Relaxed structures: P-3m1 MgCl2(0001) on Fm-3m Mg2Sn(111)

7 cells of MgCl2(0001) on 4 of Mg2Sn(111), with [1-540] along [10-1]; the film is strained by −0.4% and −0.4% in the plane and +0.1% along its normal. The learned potential PET-MAD placed the film on the substrate, for up to three pairs of terminations. DFT then relaxed up to 6 Å on each side of the interface, with the rest of the substrate held and the rest of the film rigid, and the same atoms of each slab alone.

The interface (56 Cl, 76 Mg and 24 Sn atoms), relaxed in r2SCAN+rVV10:
156
Lattice="9.5282 0 0 -4.7641 8.2516 0 0 0 57.6" pbc="T T F"
Mg 0.002 -0.001 6.719
Mg 4.766 -0.001 6.719
Mg -2.38 4.125 6.719
Mg 2.384 4.125 6.719
Sn 2.382 1.374 7.369
Sn 7.146 1.374 7.369
Sn 0 5.5 7.369
Sn 4.764 5.5 7.369
Mg 0.003 2.749 8.458
Mg 4.767 2.749 8.458
Mg -2.379 6.875 8.458
Mg 2.385 6.875 8.458
Mg 2.385 1.374 10.342
Mg 7.149 1.374 10.342
Mg 0.003 5.5 10.342
Mg 4.767 5.5 10.342
Sn 0 2.75 11.348
Sn 4.764 2.75 11.348
Sn -2.382 6.876 11.348
Sn 2.382 6.876 11.348
Mg 0 0 12.32
Mg 4.764 0 12.32
Mg -2.382 4.126 12.32
Mg 2.382 4.126 12.32
Mg 0 2.75 14.265
Mg 4.764 2.75 14.265
Mg -2.382 6.876 14.265
Mg 2.382 6.876 14.265
Sn 0 0 15.238
Sn 4.764 0 15.238
Sn -2.382 4.126 15.238
Sn 2.382 4.126 15.238
Mg 2.382 1.375 16.21
Mg 7.146 1.375 16.21
Mg 0 5.501 16.21
Mg 4.764 5.501 16.21
Mg 0 0 18.155
Mg 4.764 0 18.155
Mg -2.382 4.126 18.155
Mg 2.382 4.126 18.155
Sn 2.382 1.375 19.127
Sn 7.146 1.375 19.127
Sn 0 5.501 19.127
Sn 4.764 5.501 19.127
Mg 0 2.75 20.1
Mg 4.764 2.75 20.1
Mg -2.382 6.876 20.1
Mg 2.382 6.876 20.1
Mg 2.382 1.375 22.045
Mg 7.146 1.375 22.045
Mg 0 5.501 22.045
Mg 4.764 5.501 22.045
Sn 0 2.75 23.017
Sn 4.764 2.75 23.017
Sn -2.382 6.876 23.017
Sn 2.382 6.876 23.017
Mg -2.382 4.127 24.01
Mg 2.383 4.126 24.014
Mg 0.003 8.249 24.016
Mg 4.763 8.25 24.017
Mg -0.019 2.752 25.899
Mg 4.765 2.759 25.899
Mg -2.396 6.873 25.903
Mg 2.38 6.879 25.898
Sn 4.774 0.001 26.988
Sn 2.374 4.129 26.982
Sn 7.137 4.132 26.979
Sn 4.751 8.244 26.998
Mg 2.383 1.372 27.557
Mg 7.148 1.39 27.645
Mg -0.009 5.504 27.602
Mg 4.754 5.484 27.656
Cl 4.008 1.11 30.835
Cl 7.437 2.243 30.795
Cl 1.304 3.43 30.842
Cl 4.724 4.653 30.785
Cl -1.396 5.814 30.808
Cl 2.001 6.989 30.8
Cl -4.11 8.172 30.87
Mg 8.124 0.292 32.204
Mg 5.391 2.661 32.174
Mg -0.722 3.842 32.188
Mg 2.665 5.028 32.175
Mg -3.439 6.213 32.207
Mg -0.041 7.385 32.181
Mg 1.99 1.489 32.256
Cl 6.757 4.228 33.541
Cl 6.078 0.703 33.558
Cl -0.071 1.884 33.591
Cl 3.369 3.083 33.57
Cl 0.633 5.421 33.561
Cl 4.034 6.578 33.569
Cl -2.069 7.763 33.592
Cl 4.037 1.091 36.66
Cl 7.44 2.27 36.66
Cl 1.315 3.449 36.66
Cl 4.718 4.628 36.66
Cl -1.408 5.806 36.66
Cl 1.995 6.985 36.66
Cl -4.13 8.164 36.66
Mg 8.12 0.306 38.031
Mg 1.995 1.485 38.031
Mg 5.398 2.663 38.031
Mg -0.727 3.842 38.031
Mg 2.676 5.021 38.031
Mg -3.45 6.2 38.031
Mg -0.047 7.379 38.031
Cl 6.078 0.699 39.402
Cl -0.048 1.877 39.402
Cl 3.355 3.056 39.402
Cl 6.758 4.235 39.402
Cl 0.633 5.414 39.402
Cl 4.036 6.593 39.402
Cl -2.089 7.771 39.402
Cl 4.037 1.091 42.511
Cl 7.44 2.27 42.511
Cl 1.315 3.449 42.511
Cl 4.718 4.628 42.511
Cl -1.408 5.806 42.511
Cl 1.995 6.985 42.511
Cl -4.13 8.164 42.511
Mg 8.12 0.306 43.882
Mg 1.995 1.485 43.882
Mg 5.398 2.663 43.882
Mg -0.727 3.842 43.882
Mg 2.676 5.021 43.882
Mg -3.45 6.2 43.882
Mg -0.047 7.379 43.882
Cl 6.078 0.699 45.253
Cl -0.048 1.877 45.253
Cl 3.355 3.056 45.253
Cl 6.758 4.235 45.253
Cl 0.633 5.414 45.253
Cl 4.036 6.593 45.253
Cl -2.089 7.771 45.253
Cl 4.037 1.09 48.323
Cl 7.44 2.269 48.323
Cl 1.314 3.447 48.323
Cl 4.717 4.626 48.323
Cl -1.408 5.805 48.323
Cl 1.995 6.984 48.323
Cl -4.13 8.163 48.323
Mg 8.119 0.305 49.692
Mg 1.993 1.484 49.692
Mg 5.396 2.663 49.692
Mg -0.729 3.841 49.692
Mg 2.674 5.02 49.692
Mg -3.451 6.199 49.692
Mg -0.048 7.378 49.692
Cl 6.078 0.697 51.07
Cl -0.048 1.876 51.07
Cl 3.355 3.054 51.07
Cl 6.758 4.233 51.07
Cl 0.633 5.412 51.07
Cl 4.036 6.591 51.07
Cl -2.089 7.77 51.07

The strained slab of P-3m1 MgCl2(0001) alone (56 Cl and 28 Mg atoms), relaxed in r2SCAN+rVV10:
84
Lattice="9.5282 0 0 -4.7641 8.2516 0 0 0 33.6" pbc="T T F"
Cl 4.028 1.088 6.681
Cl 7.43 2.267 6.681
Cl 1.305 3.444 6.68
Cl 4.708 4.626 6.679
Cl -1.418 5.803 6.681
Cl 1.987 6.981 6.681
Cl -4.138 8.161 6.681
Mg 8.111 0.303 8.062
Mg 1.987 1.482 8.062
Mg 5.39 2.664 8.058
Mg -0.736 3.84 8.061
Mg 2.666 5.018 8.06
Mg -3.46 6.198 8.06
Mg -0.055 7.376 8.062
Cl 6.07 0.696 9.43
Cl -0.054 1.874 9.431
Cl 3.35 3.053 9.43
Cl 6.75 4.229 9.429
Cl 0.627 5.41 9.432
Cl 4.029 6.589 9.431
Cl -2.097 7.767 9.431
Cl 4.034 1.084 12.511
Cl 7.437 2.263 12.511
Cl 1.312 3.442 12.511
Cl 4.715 4.621 12.511
Cl -1.41 5.8 12.511
Cl 1.993 6.978 12.511
Cl -4.133 8.157 12.511
Mg 8.118 0.299 13.882
Mg 1.992 1.478 13.882
Mg 5.395 2.657 13.882
Mg -0.73 3.835 13.882
Mg 2.673 5.014 13.882
Mg -3.452 6.193 13.882
Mg -0.049 7.372 13.882
Cl 6.075 0.692 15.253
Cl -0.05 1.871 15.253
Cl 3.353 3.049 15.253
Cl 6.756 4.228 15.253
Cl 0.63 5.407 15.253
Cl 4.033 6.586 15.253
Cl -2.092 7.765 15.253
Cl 4.034 1.084 18.362
Cl 7.437 2.263 18.362
Cl 1.312 3.442 18.362
Cl 4.715 4.621 18.362
Cl -1.41 5.8 18.362
Cl 1.993 6.978 18.362
Cl -4.133 8.157 18.362
Mg 8.118 0.299 19.733
Mg 1.992 1.478 19.733
Mg 5.395 2.657 19.733
Mg -0.73 3.835 19.733
Mg 2.673 5.014 19.733
Mg -3.452 6.193 19.733
Mg -0.049 7.372 19.733
Cl 6.075 0.692 21.104
Cl -0.05 1.871 21.104
Cl 3.353 3.049 21.104
Cl 6.756 4.228 21.104
Cl 0.63 5.407 21.104
Cl 4.033 6.586 21.104
Cl -2.092 7.765 21.104
Cl 4.034 1.083 24.174
Cl 7.437 2.262 24.174
Cl 1.312 3.441 24.174
Cl 4.715 4.619 24.174
Cl -1.411 5.798 24.174
Cl 1.992 6.977 24.174
Cl -4.133 8.156 24.174
Mg 8.116 0.298 25.542
Mg 1.991 1.477 25.542
Mg 5.394 2.656 25.542
Mg -0.732 3.835 25.542
Mg 2.671 5.013 25.542
Mg -3.454 6.192 25.542
Mg -0.051 7.371 25.542
Cl 6.075 0.69 26.921
Cl -0.05 1.869 26.921
Cl 3.353 3.048 26.921
Cl 6.755 4.226 26.921
Cl 0.63 5.405 26.921
Cl 4.033 6.584 26.921
Cl -2.092 7.763 26.921
